Relaxed structures: Mg2RhIn3

One point defect at a time was put into Mg2RhIn3: Mg vacancy (10-fold site); O interstitial; H interstitial. The perfect cell has 24 atoms. Its lattice was held, and the atoms relaxed.

A neutral Mg vacancy (10-fold site) in Mg2RhIn3 (Pmma), 24-atom cell, relaxed in r2SCAN:
{"group": "C2/m", "cell": {"a": 15.016, "b": 7.315, "c": 9.077, "beta": 90.0}, "sites": [["In", "8j", 0.0398, 0.2333, 0.2373], ["In", "8j", 0.1536, 0.2347, 0.9513], ["In", "8j", 0.1581, 0.2565, 0.5482], ["Mg", "2b", 0, 0.5, 0], ["Mg", "2c", 0, 0, 0.5], ["Mg", "2d", 0, 0.5, 0.5], ["Mg", "4i", 0.2142, 0.5, 0.2565], ["Mg", "4i", 0.2208, 0, 0.2375], ["Rh", "4i", 0.096, 0.5, 0.7546], ["Rh", "4i", 0.1023, 0, 0.7398]]}

A neutral Mg vacancy (10-fold site) in Mg2RhIn3 (Pmma), 24-atom cell, relaxed in PBEsol:
{"group": "C2/m", "cell": {"a": 14.972, "b": 7.243, "c": 9.043, "beta": 90.0}, "sites": [["In", "8j", 0.0402, 0.2333, 0.2369], ["In", "8j", 0.154, 0.2358, 0.9522], ["In", "8j", 0.1582, 0.2552, 0.5469], ["Mg", "2b", 0, 0.5, 0], ["Mg", "2c", 0, 0, 0.5], ["Mg", "2d", 0, 0.5, 0.5], ["Mg", "4i", 0.2141, 0.5, 0.2535], ["Mg", "4i", 0.2207, 0, 0.2413], ["Rh", "4i", 0.0959, 0.5, 0.7536], ["Rh", "4i", 0.1019, 0, 0.7409]]}

A neutral O interstitial in Mg2RhIn3 (Pmma), 24-atom cell, relaxed in r2SCAN:
{"group": "C2/m", "cell": {"a": 15.016, "b": 7.315, "c": 9.077, "beta": 90.0}, "sites": [["In", "8j", 0.091, 0.242, 0.0528], ["In", "8j", 0.0979, 0.2565, 0.4504], ["In", "8j", 0.2002, 0.2443, 0.7519], ["Mg", "4i", 0.025, 0, 0.7207], ["Mg", "4i", 0.0298, 0.5, 0.7491], ["Mg", "4i", 0.2451, 0.5, 0.9981], ["Mg", "4i", 0.2494, 0, 0.4999], ["O", "2c", 0, 0, 0.5], ["Rh", "4i", 0.1539, 0.5, 0.2472], ["Rh", "4i", 0.1616, 0, 0.2477]]}

A neutral O interstitial in Mg2RhIn3 (Pmma), 24-atom cell, relaxed in PBEsol:
{"group": "C2/m", "cell": {"a": 14.972, "b": 7.243, "c": 9.043, "beta": 90.0}, "sites": [["In", "8j", 0.091, 0.2425, 0.0512], ["In", "8j", 0.0975, 0.2578, 0.4511], ["In", "8j", 0.2003, 0.2457, 0.7517], ["Mg", "4i", 0.0258, 0, 0.7239], ["Mg", "4i", 0.03, 0.5, 0.7515], ["Mg", "4i", 0.2459, 0.5, 0.9984], ["Mg", "4i", 0.2487, 0, 0.5005], ["O", "2c", 0, 0, 0.5], ["Rh", "4i", 0.1543, 0.5, 0.247], ["Rh", "4i", 0.1609, 0, 0.248]]}

A neutral H interstitial in Mg2RhIn3 (Pmma), 24-atom cell, relaxed in r2SCAN:
{"group": "C2/m", "cell": {"a": 15.016, "b": 7.315, "c": 9.077, "beta": 90.0}, "sites": [["H", "2c", 0, 0, 0.5], ["In", "8j", 0.0926, 0.2465, 0.0501], ["In", "8j", 0.0943, 0.2493, 0.4495], ["In", "8j", 0.2014, 0.2454, 0.7506], ["Mg", "4i", 0.0269, 0, 0.7487], ["Mg", "4i", 0.0291, 0.5, 0.7531], ["Mg", "4i", 0.2471, 0.5, 0.9987], ["Mg", "4i", 0.249, 0.5, 0.5009], ["Rh", "4i", 0.1539, 0.5, 0.2492], ["Rh", "4i", 0.1585, 0, 0.2488]]}

A neutral H interstitial in Mg2RhIn3 (Pmma), 24-atom cell, relaxed in PBEsol:
{"group": "C2/m", "cell": {"a": 14.972, "b": 7.243, "c": 9.043, "beta": 90.0}, "sites": [["H", "2c", 0, 0, 0.5], ["In", "8j", 0.0924, 0.2476, 0.0491], ["In", "8j", 0.0939, 0.2495, 0.4505], ["In", "8j", 0.2017, 0.2466, 0.7505], ["Mg", "4i", 0.028, 0, 0.7515], ["Mg", "4i", 0.0295, 0.5, 0.7526], ["Mg", "4i", 0.2479, 0.5, 0.9992], ["Mg", "4i", 0.2494, 0.5, 0.5007], ["Rh", "4i", 0.1542, 0.5, 0.2493], ["Rh", "4i", 0.1578, 0, 0.2488]]}
